Relaxed structures: Cmcm CaAg(111) on P63/mmc Zr(10-11)

2 cells of CaAg(111) on 4 of Zr(10-11), with [1-10] along [2-1-1-3]; the film is strained by +3.8% and +1.6% in the plane and −1.6% along its normal. The learned potential PET-MAD placed the film on the substrate, for up to three pairs of terminations. DFT then relaxed up to 6 Å on each side of the interface, with the rest of the substrate held and the rest of the film rigid, and the same atoms of each slab alone.

The interface (16 Ag, 16 Ca and 40 Zr atoms), relaxed in r2SCAN+rVV10:
72
Lattice="1.6182 5.8546 0 -11.3271 5.8546 0 0 0 34.56" pbc="T T F"
Zr -0.006 1.281 6.536
Zr -8.097 7.136 6.536
Zr -4.861 7.136 6.536
Zr -1.624 7.136 6.536
Zr -6.483 4.511 6.925
Zr -3.246 4.511 6.925
Zr -0.01 4.511 6.925
Zr -8.101 10.366 6.925
Zr -4.847 2.523 8.807
Zr -1.61 2.523 8.807
Zr -9.701 8.378 8.807
Zr -6.465 8.378 8.807
Zr -8.092 5.689 9.299
Zr -4.856 5.689 9.299
Zr -1.62 5.689 9.299
Zr -9.711 11.543 9.299
Zr -6.473 3.852 11.33
Zr -3.236 3.852 11.33
Zr 0 3.852 11.33
Zr -8.091 9.707 11.33
Zr -1.618 1.148 11.74
Zr -9.709 7.003 11.74
Zr -6.473 7.003 11.74
Zr -3.236 7.003 11.74
Zr -8.1 5.216 13.795
Zr -4.86 5.175 13.776
Zr -1.604 5.171 13.756
Zr -9.719 11.056 13.817
Zr -3.194 2.478 14.156
Zr 0.046 2.479 14.237
Zr -4.861 8.346 14.173
Zr -8.084 8.357 14.247
Zr -3.211 6.458 16.111
Zr -6.422 6.449 16.236
Zr -9.717 6.471 16.296
Zr -0.092 6.452 16.266
Zr -1.621 3.701 16.535
Zr -4.788 3.737 16.59
Zr -9.69 9.627 16.622
Zr -6.364 9.638 16.564
Ag -4.763 7.628 18.37
Ag -3.402 2.253 18.695
Ag 0.322 4.943 18.851
Ag -9.512 5.229 18.996
Ca -2.663 5.281 19.137
Ca -7.896 8.02 19.09
Ca -0.296 1.921 19.34
Ca -6.323 4.773 19.424
Ag -0.884 6.548 21.246
Ag -6.717 9.555 21.455
Ca -4.186 7.505 21.556
Ca -9.77 10.353 21.627
Ca -2.484 3.719 22.292
Ca -8.197 6.693 22.349
Ag -0.033 1.689 22.442
Ag -5.69 4.657 22.425
Ag -4.686 2.697 24.312
Ag -10.35 5.624 24.312
Ca -0.594 6.443 24.524
Ca -6.257 9.371 24.524
Ca -4.595 5.79 25.12
Ca -10.258 8.718 25.12
Ag -2.14 3.661 25.336
Ag -7.803 6.588 25.336
Ag -1.086 1.748 27.217
Ag -6.75 4.675 27.217
Ca -4.31 2.56 27.384
Ca -9.973 5.488 27.384
Ca -1.022 4.859 27.924
Ca -6.685 7.786 27.924
Ag -4.194 5.68 28.056
Ag -9.858 8.607 28.056

The strained slab of Cmcm CaAg(111) alone (16 Ag and 16 Ca atoms), relaxed in r2SCAN+rVV10:
32
Lattice="1.6182 5.8546 0 -11.3271 5.8546 0 0 0 22.4" pbc="T T F"
Ag 1.116 4.578 6.526
Ag -4.547 7.506 6.525
Ca -2.064 5.404 6.626
Ca -7.726 8.332 6.626
Ca -0.374 1.837 7.208
Ca -6.039 4.765 7.21
Ag -3.616 2.644 7.378
Ag -9.279 5.568 7.378
Ag -0.945 6.597 9.228
Ag -6.609 9.523 9.23
Ca -4.164 7.382 9.45
Ca -9.829 10.311 9.45
Ca -2.5 3.806 10.063
Ca -8.165 6.734 10.063
Ag -0.032 1.661 10.274
Ag -5.696 4.588 10.274
Ag -4.645 2.687 12.127
Ag -10.308 5.614 12.127
Ca -0.552 6.433 12.339
Ca -6.216 9.36 12.339
Ca -4.553 5.78 12.935
Ca -10.217 8.707 12.935
Ag -2.098 3.65 13.15
Ag -7.762 6.578 13.15
Ag -1.045 1.737 15.031
Ag -6.708 4.664 15.031
Ca -4.269 2.55 15.199
Ca -9.932 5.477 15.199
Ca -0.98 4.848 15.739
Ca -6.644 7.776 15.739
Ag -4.153 5.669 15.871
Ag -9.817 8.597 15.871
